Relaxed crystal structures

Ba2TaO3N (Cmcm), relaxed in r2SCAN:
{"group": "Cmcm", "cell": {"a": 13.397, "b": 5.853, "c": 5.817}, "sites": [["Ba", "8g", 0.3546, 0.2385, 0.25], ["Ta", "4c", 0, 0.2307, 0.25], ["N", "4a", 0, 0, 0], ["O", "4b", 0, 0.5, 0], ["O", "8g", 0.1504, 0.2615, 0.25]]}

Ba2TaO3N (Immm), relaxed in r2SCAN:
{"group": "Immm", "cell": {"a": 4.121, "b": 4.08, "c": 13.502}, "sites": [["Ba", "4i", 0, 0, 0.3541], ["Ta", "2a", 0, 0, 0], ["N", "2b", 0, 0.5, 0.5], ["O", "2d", 0.5, 0, 0.5], ["O", "4i", 0, 0, 0.1504]]}

Ba2VO3N (Pnma), relaxed in r2SCAN:
{"group": "Pnma", "cell": {"a": 7.736, "b": 5.937, "c": 10.601}, "sites": [["Ba", "4c", 0.6582, 0.25, 0.4317], ["Ba", "4c", 0.9987, 0.25, 0.6945], ["V", "4c", 0.2235, 0.25, 0.4195], ["O", "4c", 0.9973, 0.25, 0.4277], ["N", "4c", 0.3099, 0.25, 0.5665], ["O", "8d", 0.2979, 0.0051, 0.3439]]}

Ba2NbO3N (Cmcm), relaxed in r2SCAN:
{"group": "Cmcm", "cell": {"a": 13.377, "b": 5.87, "c": 5.829}, "sites": [["Ba", "8g", 0.3551, 0.2358, 0.25], ["Nb", "4c", 0, 0.2291, 0.25], ["N", "4a", 0, 0, 0], ["O", "4b", 0, 0.5, 0], ["O", "8g", 0.1511, 0.26, 0.25]]}

Ba2TaO3N (Cmc21), no spin, relaxed in r2SCAN:
{"group": "Cmc2_1", "cell": {"a": 13.389, "b": 5.858, "c": 5.823}, "sites": [["Ba", "8b", 0.3546, 0.2384, 0.25], ["Ta", "4a", 0, 0.2305, 0.2546], ["N", "4a", 0, 0.0002, 0.9947], ["O", "4a", 0, 0.5014, 0.9903], ["O", "8b", 0.1505, 0.2612, 0.2434]]}

Ba2TaO3N (Cmc21), relaxed in r2SCAN:
{"group": "Cmc2_1", "cell": {"a": 13.39, "b": 5.857, "c": 5.822}, "sites": [["Ba", "8b", 0.3546, 0.2384, 0.25], ["Ta", "4a", 0, 0.2306, 0.2543], ["N", "4a", 0, 0.0003, 0.995], ["O", "4a", 0, 0.5012, 0.991], ["O", "8b", 0.1505, 0.2612, 0.2439]]}

Ba2TaO3N (Cmme), relaxed in r2SCAN:
{"group": "Cmme", "cell": {"a": 13.41, "b": 5.816, "c": 5.851}, "sites": [["Ba", "8n", 0.1453, 0.25, 0.74], ["Ta", "4g", 0, 0.25, 0.2309], ["N", "4c", 0, 0, 0], ["O", "4d", 0, 0, 0.5], ["O", "8n", 0.1503, 0.25, 0.2612]]}

Ba2TaO3N (Pnma), relaxed in r2SCAN:
{"group": "Pnma", "cell": {"a": 7.906, "b": 6.228, "c": 11.017}, "sites": [["Ba", "4c", 0.6585, 0.25, 0.4477], ["Ba", "4c", 1.0116, 0.25, 0.7055], ["Ta", "4c", 0.2114, 0.25, 0.418], ["O", "4c", 0.9778, 0.25, 0.4487], ["N", "4c", 0.3264, 0.25, 0.5651], ["O", "8d", 0.2789, 0.9975, 0.3367]]}

Ba2TaO3N (I4mm), relaxed in r2SCAN:
{"group": "I4mm", "cell": {"a": 4.068, "c": 13.848}, "sites": [["Ba", "2a", 0, 0, 0.3595], ["Ba", "2a", 0, 0, 0.6608], ["Ta", "2a", 0, 0, 0.014], ["N", "2a", 0, 0, 0.15], ["O", "2a", 0, 0, 0.8527], ["O", "4b", 0, 0.5, 0.0011]]}
